Relaxed structures: amorphous SiO2/HfO2 with an oxide layer of 50% In and 50% P

Each slab has the added oxide between SiO2 below and HfO2 above. Learned potentials melted, quenched and relaxed it. DFT then relaxed only its middle, for up to 12 steps.

A slab (Hf24In4O112P4Si24), relaxed in r2SCAN:
168
Lattice="10.5 0 0 0 10.5 0 0 0 30" pbc="T T F"
O 6.755 5.609 5.437
O 3.919 6.022 5.428
O 9.316 6.219 5.445
O 10.026 8.776 5.444
O 8.464 3.611 5.612
O 1.366 6.71 5.61
O 8.96 0.891 5.826
Si 8.218 5.173 6.011
Si 10.4 7.28 6.012
O 2.693 2.35 6.124
Si 5.292 5.45 6.111
O 5.055 3.831 6.178
O 0.951 0.298 6.292
Si 9.948 10.167 6.294
Si 8.991 2.382 6.531
Si 2.692 6.386 6.462
O 4.995 1.237 6.819
Si 4.161 2.634 6.796
O 0.071 2.704 6.803
Si 1.38 1.749 6.89
O 3.12 7.67 7.356
O 5.299 9.043 7.43
O 5.401 6.365 7.478
O 2.547 5.173 7.555
O 8.339 5.241 7.63
O 10.437 7.407 7.643
O 9.418 9.768 7.792
Si 5.199 0.071 7.945
O 8.08 2.36 7.885
Si 4.609 7.704 8.013
O 3.86 3.095 8.318
O 1.715 1.569 8.453
Si 9.597 8.398 8.642
O 6.625 0.3 8.653
O 3.906 0.121 8.923
Si 3.162 4.442 8.883
O 8.208 7.57 8.911
Si 8.342 5.941 9.071
Si 7.437 1.562 9.203
Si 2.794 1.117 9.604
O 4.896 7.544 9.6
O 1.82 4.708 9.847
O 4.357 5.038 9.785
O 6.949 5.602 9.824
O 0.172 8.639 9.814
O 9.641 5.37 9.893
O 6.342 2.478 10.008
Si 5.469 6.115 10.164
O 8.419 0.779 10.254
O 3.594 2.236 10.5
O 1.827 0.398 10.653
Si 0.543 5.196 10.777
Si 5.122 2.246 11.108
Si 0.167 8.294 11.409
O 0.58 6.71 11.518
O 5.209 0.684 11.598
Si 8.728 10.472 11.644
O 9.119 8.86 11.688
O 5.506 6.306 11.793
O 0.516 4.039 11.912
Si 1.089 0.414 12.084
O 10.012 0.776 12.162
O 5.643 8.744 12.161
O 5.253 3.25 12.323
O 1.112 9.264 12.336
O 7.495 0.066 12.685
Si 5.922 10.285 12.682
P 5.779 7.375 12.85
O 1.663 1.664 12.947
Si 1.118 3.233 13.239
O 7.082 7.265 13.556
O 8.153 4.465 13.689
O 2.408 3.976 13.824
O 4.532 7.264 13.791
In 4.317 3.452 14.1
O 5.239 10.354 14.142
O 10.384 3.229 14.273
In 8.563 6.181 14.646
Si 8.817 3.354 14.685
O 8.106 1.918 14.827
O 5.083 5.15 15.045
P 4.571 6.563 15.251
O 5.093 2.018 15.399
O 10.011 7.285 15.353
P 5.061 0.509 15.581
O 3.179 6.735 15.764
O 5.617 7.379 15.986
O 3.756 0.001 16.141
O 8.604 4.126 16.15
In 8.677 0.671 16.284
O 0.162 1.441 16.262
O 6.268 10.467 16.395
O 8.515 9.275 16.913
O 7.899 6.815 17.167
Hf 10.22 7.837 17.256
Hf 6.627 8.485 17.362
O 1.501 8.714 17.509
P 0.393 1.906 17.704
Hf 7.759 4.959 17.758
Hf 2.72 6.844 17.828
O 0.484 3.383 17.976
O 0.771 6.197 18.033
O 3.868 5.305 18.132
O 4.268 8.461 18.112
Hf 3.096 10.309 18.18
O 1.599 1.162 18.288
O 9.547 1.354 18.386
O 4.702 0.887 18.76
O 6.305 4.741 19.041
O 9.59 8.16 19.153
O 8.899 4.788 19.277
O 6.532 8.327 19.29
Hf 0.494 4.699 19.759
O 2.794 6.992 19.866
O 2.716 9.534 19.99
O 2.292 4.122 20.109
Hf 4.086 4.809 20.054
O 7.604 0.024 20.227
Hf 4.46 8.265 20.224
Hf 5.869 1.257 20.307
In 1.046 8.285 20.346
Hf 9.193 1.334 20.448
O 7.583 2.567 20.396
Hf 8.253 8.501 20.533
O 10.296 3.024 20.848
Hf 7.408 4.727 20.779
O 5.133 3.157 20.874
O 0.232 6.41 20.914
O 5.071 6.419 20.92
O 7.745 6.615 20.915
O 10.155 9.955 20.925
O 5.178 9.988 21.001
O 3.746 1.263 22.549
O 8.996 1.268 22.547
O 3.75 4.764 22.549
O 8.999 4.769 22.548
O 9.003 8.262 22.55
O 3.751 8.269 22.552
O 1.021 1.263 22.742
O 6.27 1.264 22.746
O 1.024 4.764 22.745
O 6.274 4.765 22.743
O 1.029 8.263 22.743
O 6.277 8.262 22.745
Hf 5.156 3.015 23.033
Hf 10.407 3.014 23.03
Hf 5.16 6.513 23.034
Hf 10.409 6.515 23.033
Hf 5.157 10.012 23.034
Hf 10.409 10.012 23.029
Hf 2.492 1.262 24.132
Hf 7.741 1.264 24.131
Hf 2.492 4.761 24.133
Hf 7.744 4.764 24.133
Hf 2.495 8.262 24.134
Hf 7.746 8.263 24.133
O 3.783 3.013 24.502
O 9.034 3.016 24.499
O 3.787 6.511 24.502
O 9.037 6.514 24.505
O 3.787 10.015 24.507
O 9.036 10.016 24.497
O 1.343 3.011 24.559
O 6.593 3.016 24.56
O 1.345 6.514 24.563
O 6.597 6.513 24.562
O 1.345 10.012 24.559
O 6.595 10.012 24.56

A slab (Hf24In4O112P4Si24), relaxed in r2SCAN:
168
Lattice="10.5 0 0 0 10.5 0 0 0 30" pbc="T T F"
O 9.346 1.275 5.441
O 10.116 6.56 5.427
O 10.09 9.16 5.357
O 9.196 4.045 5.573
O 2.081 8.043 5.667
Si 0.441 7.893 5.939
O 7.469 5.895 6.107
Si 9.2 10.285 6.133
Si 9.087 5.543 6.218
O 7.614 9.796 6.229
O 4.703 9.292 6.257
O 5.853 1.203 6.423
Si 9.341 2.633 6.362
O 4.55 5.86 6.414
Si 3.198 8.731 6.739
Si 6.062 10.117 6.769
O 5.995 3.833 6.884
Si 6.083 5.442 6.881
O 8.076 2.392 7.342
O 0.166 2.857 7.264
O 2.293 9.936 7.333
Si 6.465 2.39 7.367
O 10.027 10.475 7.538
Si 3.392 6.002 7.615
O 0.282 7.858 7.58
O 1.754 5.787 7.682
O 9.614 5.577 7.795
O 3.493 7.612 7.892
Si 1.002 10.329 8.233
O 6.267 6.156 8.324
Si 0.398 6.431 8.391
O 6.15 9.936 8.385
O 3.85 4.76 8.585
O 1.461 1.271 8.814
Si 0.568 2.601 8.806
O 6.029 2.026 8.884
O 1.587 3.687 9.536
Si 6.24 0.582 9.573
O 0.703 9.417 9.644
O 9.723 2.398 9.666
Si 6.44 6.584 9.814
O 0.304 6.752 9.933
Si 3.014 4.375 9.965
O 7.881 7.249 10.139
O 4.899 0.353 10.428
O 7.666 0.715 10.38
O 5.417 7.72 10.393
O 6.35 5.156 10.565
O 2.786 5.858 10.562
Si 0.471 8.198 10.696
Si 8.813 1.821 10.891
O 3.824 3.55 11.144
O 8.014 3.145 11.415
O 1.809 8.042 11.611
Si 8.268 7.268 11.716
O 9.638 8.164 11.706
Si 7.22 4.488 11.757
Si 4.244 0.378 11.909
Si 2.698 6.705 11.93
O 2.657 0.435 11.988
O 9.762 1.182 12.013
Si 5.338 8.067 11.988
O 8.245 5.699 12.201
Si 4.633 3.251 12.547
O 4.186 7.052 12.486
O 4.918 9.521 12.533
O 6.911 7.88 12.572
O 4.9 1.661 12.681
O 6.014 4.064 12.771
In 0.988 0.927 13.013
O 1.994 5.803 13.033
O 3.765 3.643 13.881
O 10.11 5.007 14.015
O 1.761 2.234 14.44
O 10.495 7.73 14.406
O 8.536 9.261 14.55
O 0.379 10.239 14.622
Hf 1.182 6.025 14.752
O 7.843 6.406 14.94
P 10.001 9.047 14.942
P 2.808 3.16 15.015
O 4.936 7.841 15.014
Si 8.959 5.251 15.085
Hf 6.903 8.183 15.175
O 2.468 7.592 15.279
O 8.179 3.842 15.358
O 3.546 9.915 15.49
O 6.625 1.962 15.612
O 2.195 4.431 15.605
P 3.677 8.397 15.739
O 9.157 1.653 16.071
O 3.615 2.503 16.171
P 7.91 2.539 16.167
In 4.957 0.831 16.274
O 9.957 5.789 16.339
O 6.342 9.781 16.393
O 10.01 8.937 16.555
O 7.366 7.767 17.091
O 3.85 8.13 17.244
In 10.135 0.476 17.474
O 7.71 2.976 17.625
Hf 9.207 7.155 17.571
O 4.904 0.174 18.42
Hf 6.72 9.283 18.404
O 1.488 10.459 18.448
O 8.271 0.144 18.456
O 1.735 4.961 18.492
O 8.208 5.513 18.543
O 5.097 2.78 18.736
O 4.98 5.296 18.673
Hf 3.369 3.97 18.853
In 3.258 9.221 18.875
Hf 6.712 4.079 18.973
O 10.43 7.181 19.15
O 10.222 1.942 19.235
O 8.13 8.105 19.41
O 5.372 8.249 19.53
O 2.881 2.38 19.934
Hf 1.36 6.1 20.035
O 2.876 7.475 19.978
Hf 4.985 1.29 20.13
Hf 1.316 1.054 20.152
Hf 8.503 1.153 20.182
Hf 4.755 6.574 20.223
O 7.072 2.637 20.307
Hf 8.563 6.427 20.291
O 6.645 0.053 20.556
O 3.249 10.464 20.64
O 3.245 5.021 20.651
O 6.688 5.455 20.667
O 10.157 5.202 20.773
O 10.145 10.477 20.796
O 1.424 1.138 22.341
O 4.935 1.133 22.345
O 8.435 1.137 22.343
O 1.419 6.386 22.338
O 4.934 6.383 22.34
O 8.423 6.388 22.341
O 1.424 3.862 22.532
O 4.927 3.857 22.529
O 8.425 3.861 22.534
O 1.429 9.113 22.527
O 4.932 9.11 22.533
O 8.431 9.111 22.538
Hf 3.176 4.976 22.819
Hf 6.676 4.98 22.824
Hf 10.173 4.981 22.822
Hf 3.18 10.228 22.825
Hf 6.683 10.228 22.827
Hf 10.18 10.232 22.825
Hf 1.425 2.396 23.923
Hf 4.928 2.395 23.924
Hf 8.427 2.395 23.924
Hf 1.426 7.646 23.918
Hf 4.929 7.642 23.922
Hf 8.429 7.643 23.925
O 3.177 1.104 24.292
O 6.684 1.105 24.296
O 10.18 1.104 24.299
O 3.176 3.545 24.349
O 3.177 6.353 24.284
O 6.678 6.353 24.297
O 10.174 6.354 24.294
O 3.177 8.793 24.35
O 6.673 3.546 24.353
O 10.175 3.547 24.351
O 6.677 8.795 24.355
O 10.183 8.796 24.351

A slab (Hf24In4O112P4Si24), relaxed in r2SCAN:
168
Lattice="10.5 0 0 0 10.5 0 0 0 30" pbc="T T F"
O 8.869 8.301 5.421
O 10.175 5.834 5.542
O 0.759 0.532 5.678
O 0.396 3.266 5.724
O 6.502 7.397 5.668
O 6.655 10.052 5.671
O 6.299 2.237 5.807
O 8.28 4 5.822
O 0.887 8.255 5.983
Si 10.03 7.358 6.109
Si 7.415 8.677 6.065
Si 9.808 4.388 6.217
O 5.803 4.938 6.22
Si 6.811 3.659 6.414
Si 0.844 1.93 6.529
Si 6.358 0.833 6.652
Si 0.954 9.727 6.664
Si 6.037 6.415 6.863
O 2.39 1.992 7.092
O 2.43 9.941 7.332
O 4.859 0.7 7.368
O 4.779 7.23 7.505
O 7.738 0.859 7.551
O 10.222 1.77 7.729
O 9.678 7.114 7.672
O 7.6 8.695 7.708
O 10.159 9.803 7.686
Si 3.263 0.778 7.803
O 9.866 4.404 7.831
O 6.827 3.411 8.011
O 7.197 6.24 8.022
Si 9.21 0.554 8.198
Si 8.287 7.394 8.44
O 2.878 5.903 8.573
O 4.265 3.652 8.829
Si 3.914 7.117 8.848
O 1.659 3.685 9.072
Si 0.126 4.177 9.21
Si 5.837 3.433 9.269
O 3.087 0.932 9.407
Si 3.002 4.498 9.363
O 3.068 8.367 9.424
O 8.893 0.225 9.805
O 5.842 1.978 9.938
O 0.189 5.633 9.871
O 8.709 7.473 9.984
O 4.886 6.69 10.085
O 9.94 3.067 10.167
O 6.447 4.454 10.387
Si 10.104 6.908 10.641
O 0.755 8.027 10.708
O 3.254 4.83 10.948
Si 2.321 8.386 10.885
Si 2.783 0.878 11.001
Si 8.485 0.272 11.404
O 1.57 1.902 11.416
Si 4.146 6.124 11.432
O 2.349 9.885 11.445
Si 5.699 1.651 11.515
Si 0.047 2.476 11.57
O 6.942 0.643 11.713
O 4.184 1.158 11.78
O 3.103 7.312 11.867
Si 6.405 4.456 12.022
O 9.541 1.31 12.052
O 9.763 6.364 12.092
O 8.567 9.377 12.338
O 5.92 2.969 12.44
O 5.3 5.6 12.448
O 10.416 3.756 12.567
O 7.847 4.719 12.709
Si 9.442 5.018 12.901
P 8.049 9.142 13.827
O 6.462 9.331 13.77
O 8.326 7.727 14.256
O 9.777 5.472 14.401
O 8.583 10.231 14.717
O 4.947 7.777 14.96
P 5.592 9.143 15.137
O 4.611 10.289 15.179
In 0.853 5.543 15.687
In 8.25 6.107 15.731
O 2.857 5.599 15.849
O 10.445 0.967 16.12
O 2.496 1.697 16.17
O 4.697 3.486 16.326
O 0.886 3.625 16.283
O 8.629 4.013 16.299
O 6.594 9.168 16.312
O 6.395 5.761 16.422
O 6.696 1.528 16.569
Hf 4.52 6.471 16.562
In 4.606 1.288 16.68
Hf 8.303 0.22 16.793
P 1.295 0.931 16.812
O 10.041 6.779 16.778
In 6.697 3.631 17.114
Hf 2.834 3.791 17.245
O 1.828 10.039 17.155
O 9.59 9.133 17.368
O 4.193 8.161 17.527
Hf 9.873 3.301 17.788
P 10.041 7.833 17.994
O 8.74 1.644 18.2
O 1.028 1.672 18.173
O 4.016 5.407 18.26
O 1.129 4.59 18.429
O 4.367 0.013 18.547
O 3.722 2.506 18.461
O 7.432 10.062 18.55
O 0.975 7.905 18.558
O 8.068 4.389 18.702
Hf 2.732 9.044 18.734
O 9.051 7.284 18.997
Hf 5.797 8.989 18.979
O 6.336 7.115 19.303
O 6.079 2.097 19.924
O 10.172 2.85 19.936
Hf 7.713 0.938 20.043
Hf 7.897 5.833 20.038
O 3.963 8.079 20.004
Hf 4.16 1.525 20.107
Hf 4.479 6.136 20.157
Hf 0.779 1.218 20.26
Hf 1.001 4.369 20.346
O 2.453 10.406 20.306
O 2.293 2.575 20.6
O 9.592 0.136 20.652
O 6.108 5.069 20.734
O 2.764 5.235 20.733
O 6.157 10.085 20.673
O 9.694 5.221 20.762
O 0.869 1.12 22.34
O 4.373 1.115 22.34
O 7.877 1.119 22.344
O 4.375 6.365 22.349
O 7.88 6.368 22.348
O 0.873 6.37 22.352
O 0.876 3.843 22.548
O 4.372 3.839 22.538
O 7.878 3.842 22.543
O 0.877 9.09 22.54
O 4.378 9.088 22.534
O 7.881 9.091 22.538
Hf 2.625 4.957 22.835
Hf 6.125 4.956 22.829
Hf 9.627 4.959 22.836
Hf 2.627 10.205 22.82
Hf 6.129 10.206 22.823
Hf 9.628 10.209 22.826
Hf 0.874 2.367 23.93
Hf 4.373 2.368 23.925
Hf 7.875 2.37 23.93
Hf 0.877 7.624 23.935
Hf 4.378 7.622 23.93
Hf 7.88 7.622 23.93
O 2.623 1.074 24.291
O 6.124 1.075 24.296
O 9.625 1.077 24.301
O 2.627 6.329 24.306
O 6.13 6.326 24.301
O 9.626 6.329 24.31
O 2.627 3.516 24.363
O 6.121 3.516 24.353
O 9.624 3.519 24.362
O 2.63 8.771 24.353
O 6.128 8.768 24.351
O 9.628 8.773 24.358

A slab (Hf24In4O112P4Si24), relaxed in r2SCAN:
168
Lattice="10.5 0 0 0 10.5 0 0 0 30" pbc="T T F"
O 4.819 0.511 5.405
O 2.461 5.691 5.568
O 5.513 8.206 5.556
O 10.147 10.12 5.645
O 2.208 0.648 5.733
O 5.112 5.533 5.745
O 7.657 6.452 5.71
O 1.726 8.403 5.671
O 7.354 10.024 5.672
O 3.628 3.132 5.759
O 10.402 6.494 5.938
Si 5.764 9.775 6
Si 3.611 1.467 6.081
Si 6.106 6.777 6.148
Si 3.704 4.766 6.171
Si 1.471 6.856 6.206
Si 1.202 9.896 6.151
Si 8.765 9.824 6.489
Si 8.962 6.721 6.68
O 8.879 8.307 7.085
O 5.441 9.821 7.607
O 8.666 0.412 7.679
O 3.866 1.414 7.682
O 8.414 3.063 7.827
O 3.632 4.993 7.792
O 1.766 6.825 7.815
O 6.324 6.992 7.754
O 1.096 9.805 7.755
O 8.94 5.704 7.96
Si 5.03 0.634 8.498
O 6.371 1.542 8.549
Si 7.987 1.631 8.476
Si 3.048 6.274 8.636
Si 8.961 4.293 8.757
O 4.09 7.516 8.835
O 0.04 3.918 9.117
Si 5.681 7.458 9.154
Si 0.893 10.198 9.29
O 0.958 1.317 9.364
O 4.383 0.307 9.929
O 6.331 8.745 9.936
O 8.564 1.591 9.973
Si 0.903 2.814 10.002
O 7.877 4.343 9.999
O 9.992 9.806 10.002
O 2.726 5.761 10.12
O 1.937 9.255 10.12
O 2.504 3.065 10.207
O 5.9 6.301 10.265
O 5.262 3.537 10.894
Si 6.859 3.931 11.238
Si 3.683 3.187 11.349
O 10.471 2.825 11.354
Si 9.031 2.054 11.454
Si 6.734 9.037 11.511
Si 4.335 0.25 11.556
Si 9.706 9.822 11.603
Si 2.944 5.93 11.716
Si 1.965 8.813 11.695
O 8.317 9.047 11.721
Si 5.861 6.4 11.899
O 7.727 2.808 12.047
O 5.867 10.338 11.982
O 3.856 1.724 12.067
O 1.992 7.216 12.054
O 3.309 9.629 12.172
O 9.38 0.743 12.302
O 2.986 4.375 12.263
O 6.747 5.134 12.32
O 4.331 6.434 12.325
O 0.54 9.268 12.341
O 6.383 7.794 12.471
O 5.969 5.721 15.056
O 8.89 7.48 15.364
O 1.057 6.119 15.728
O 0.663 8.774 15.717
O 4.239 3.945 15.875
O 8.91 9.929 15.949
O 1.095 3.568 15.967
P 4.898 5.297 16.093
P 9.704 8.59 16.09
O 3.898 6.412 16.29
In 7.296 6.654 16.378
P 0.753 4.92 16.593
O 3.728 9.19 16.633
O 2.992 1.095 16.711
In 2.252 7.609 16.658
O 5.445 0.631 17.138
In 2.79 3.103 17.149
P 3.97 0.056 17.22
O 9.858 4.945 17.268
O 5.849 5.176 17.377
In 7.446 10.092 17.368
O 6.512 8.246 17.459
O 9.641 8.178 17.587
O 1.702 4.981 17.888
O 1.852 7.503 18.773
O 3.853 10.45 18.799
O 4.085 3.108 18.926
O 9.063 10.394 18.959
O 1.415 2.771 19.095
O 9.339 2.928 19.157
O 6.597 3.014 19.227
O 4.355 6.565 19.154
Hf 0.015 4.599 19.292
O 6.95 6.456 19.332
O 6.462 10.125 19.308
O 1.212 10.178 19.255
Hf 5.656 8.081 19.385
Hf 0.082 8.435 19.36
Hf 5.34 1.424 19.49
Hf 5.459 4.812 19.469
Hf 0.003 1.31 19.627
O 9.936 6.508 19.588
Hf 2.795 6.724 20.498
Hf 7.982 3.045 20.738
Hf 2.733 3.138 20.657
O 3.962 8.503 20.653
Hf 2.687 10.1 20.667
O 3.903 4.822 20.824
Hf 8.28 6.54 20.812
Hf 7.952 10.124 20.762
O 3.888 1.36 20.882
O 9.158 4.68 20.948
O 1.404 4.86 20.892
O 9.167 8.487 20.852
O 9.148 1.292 21.129
O 1.422 8.328 21.146
O 6.674 8.308 21.148
O 6.581 1.332 21.166
O 1.352 1.356 21.201
O 6.628 4.756 21.181
O 2.525 3.079 22.809
O 7.777 3.08 22.827
O 2.52 6.578 22.808
O 7.773 6.583 22.826
O 2.526 10.092 22.81
O 7.781 10.089 22.827
O 5.252 3.082 23.019
O 10.495 3.08 23.014
O 5.247 6.584 23.013
O 10.492 6.579 23.01
O 5.253 10.085 23.018
O 10.498 10.081 23.015
Hf 1.113 1.332 23.296
Hf 6.367 1.333 23.312
Hf 1.109 4.83 23.293
Hf 6.363 4.832 23.309
Hf 1.107 8.33 23.291
Hf 6.362 8.333 23.31
Hf 3.772 3.081 24.4
Hf 9.029 3.077 24.41
Hf 3.771 6.581 24.397
Hf 9.027 6.578 24.409
Hf 3.775 10.085 24.398
Hf 9.032 10.08 24.41
O 2.481 1.336 24.771
O 4.921 1.332 24.832
O 7.736 1.332 24.789
O 10.179 1.329 24.83
O 2.478 4.833 24.766
O 4.918 4.834 24.827
O 7.731 4.831 24.783
O 10.174 4.829 24.828
O 2.478 8.334 24.761
O 4.917 8.332 24.829
O 7.732 8.332 24.783
O 10.175 8.326 24.825

A slab (Hf24In4O112P4Si24), relaxed in r2SCAN:
168
Lattice="10.5 0 0 0 10.5 0 0 0 30" pbc="T T F"
O 3.032 5.545 5.391
O 1.016 7.548 5.425
O 3.666 2.724 5.467
O 10.329 9.98 5.616
O 8.821 7.913 5.692
O 6.169 8.656 5.815
O 4.324 0.111 5.852
O 1.853 0.997 5.998
O 9.912 2.078 6.112
O 6.963 6.157 6.055
Si 2.386 6.914 6.072
O 3.54 8.05 6.053
Si 10.304 8.427 6.094
Si 3.625 4.202 6.157
Si 3.38 1.358 6.319
Si 0.332 0.782 6.434
Si 7.364 7.682 6.359
Si 4.714 9.126 6.396
O 7.902 3.769 6.544
O 5.187 4.408 6.524
O 10.488 4.592 6.836
Si 6.7 4.818 6.901
Si 9.413 3.357 6.979
O 2.556 3.998 7.38
O 1.871 6.428 7.556
O 10.494 8.426 7.724
Si 1.29 4.928 7.792
O 3.558 1.579 7.926
O 0.295 0.471 8.037
O 7.48 7.823 7.958
O 4.841 9.188 7.998
O 9.469 2.91 8.54
O 6.757 5.049 8.513
Si 10.331 9.633 8.813
O 4.723 3.605 9.14
Si 4.204 2.071 9.328
O 0.779 4.666 9.306
Si 7.793 8.393 9.421
O 8.827 9.643 9.355
Si 5.123 9.7 9.499
O 5.207 0.815 9.656
Si 5.605 4.863 9.676
Si 10.316 3.43 9.792
O 4.695 6.22 9.983
O 0.858 9.229 10.018
O 6.486 9.053 10.063
O 0.764 2.255 10.323
O 8.321 7.161 10.337
O 3.993 8.927 10.35
O 3.277 2.162 10.642
Si 4.006 7.402 10.925
O 9.325 3.785 10.986
O 6.307 4.405 11.04
O 2.395 7.169 11.096
Si 1.227 8.313 11.32
Si 1.917 2.368 11.438
Si 8.848 7.099 11.88
O 10.339 7.679 11.867
O 1.833 3.849 12.233
O 4.891 7.504 12.308
O 1.632 1.284 12.549
Si 9.046 4.076 12.538
O 1.796 9.237 12.512
Si 6.225 4.12 12.642
O 8.995 5.676 12.608
O 7.629 7.817 12.734
O 7.661 3.415 13.01
O 4.948 3.321 13.119
Si 6.197 7.157 13.192
O 6.295 5.585 13.331
O 9.929 10.276 13.25
Si 1.027 10.474 13.251
O 10.243 3.502 13.517
P 1.229 3.996 13.703
O 1.228 5.405 14.238
O 2.013 3.073 14.611
O 5.994 7.732 14.74
O 1.473 10.477 14.808
In 4.033 3.561 14.932
In 9.506 9.61 15.138
O 0.328 7.987 15.547
O 4.431 1.697 15.698
O 4.955 5.1 15.813
O 7.475 6.126 15.961
P 6.843 7.56 16.037
Hf 2.07 9.067 16.036
O 2.806 7.227 16.052
O 7.9 8.622 16.124
O 9.116 0.795 16.202
O 9.643 5.105 16.411
Hf 0.941 6.113 16.369
O 7.605 3.688 16.672
P 8.219 5.052 16.939
O 3.654 10.168 16.932
P 4.534 0.959 17.009
O 2.501 4.814 16.975
Hf 4.125 6.158 17.165
O 5.889 7.647 17.235
O 6.035 0.604 17.26
Hf 7.936 1.706 17.354
O 1.248 8.991 17.752
O 4.048 1.836 18.197
O 0.741 6.313 18.304
O 8.011 5.561 18.353
O 8.093 0.085 18.763
In 2.842 3.706 18.765
O 4.556 4.984 18.786
O 8.818 2.46 18.932
O 1.292 0.503 18.993
O 3.609 7.458 19.026
Hf 6.562 9.252 19.164
In 10.131 9.519 19.24
Hf 2.668 9.338 19.266
O 4.676 9.962 19.303
O 8.53 8.189 19.529
O 0.985 3.5 19.64
O 6.285 2.328 20.105
O 6.191 7.587 20.147
Hf 1.05 6.281 20.242
O 1.177 8.275 20.24
Hf 7.977 6.374 20.29
Hf 4.678 1.255 20.384
Hf 8.03 1.434 20.421
Hf 4.66 6.23 20.371
Hf 1.267 1.74 20.494
O 3.187 2.555 20.527
O 2.832 0.045 20.948
O 9.892 0.422 20.891
O 6.403 5.248 20.929
O 2.806 5.472 20.88
O 9.771 5.606 20.866
O 6.573 10.397 20.882
O 4.623 1.315 22.548
O 4.622 6.56 22.55
O 1.116 1.313 22.553
O 8.126 1.309 22.557
O 1.112 6.56 22.554
O 8.118 6.559 22.553
O 1.116 4.036 22.742
O 4.619 4.038 22.743
O 8.117 4.031 22.742
O 1.121 9.288 22.745
O 4.625 9.29 22.733
O 8.127 9.285 22.745
Hf 2.867 5.156 23.035
Hf 6.37 5.156 23.037
Hf 9.866 5.155 23.035
Hf 2.873 10.407 23.031
Hf 6.377 10.408 23.032
Hf 9.873 10.408 23.043
Hf 1.119 2.571 24.134
Hf 4.621 2.573 24.132
Hf 8.119 2.571 24.138
Hf 1.117 7.822 24.134
Hf 4.62 7.825 24.127
Hf 8.12 7.82 24.135
O 2.875 1.283 24.499
O 6.371 1.284 24.501
O 9.874 1.282 24.514
O 2.868 6.535 24.499
O 6.371 6.534 24.506
O 9.868 6.531 24.506
O 2.868 3.724 24.562
O 6.368 3.725 24.567
O 9.867 3.723 24.563
O 2.874 8.974 24.556
O 6.368 8.975 24.557
O 9.87 8.973 24.57
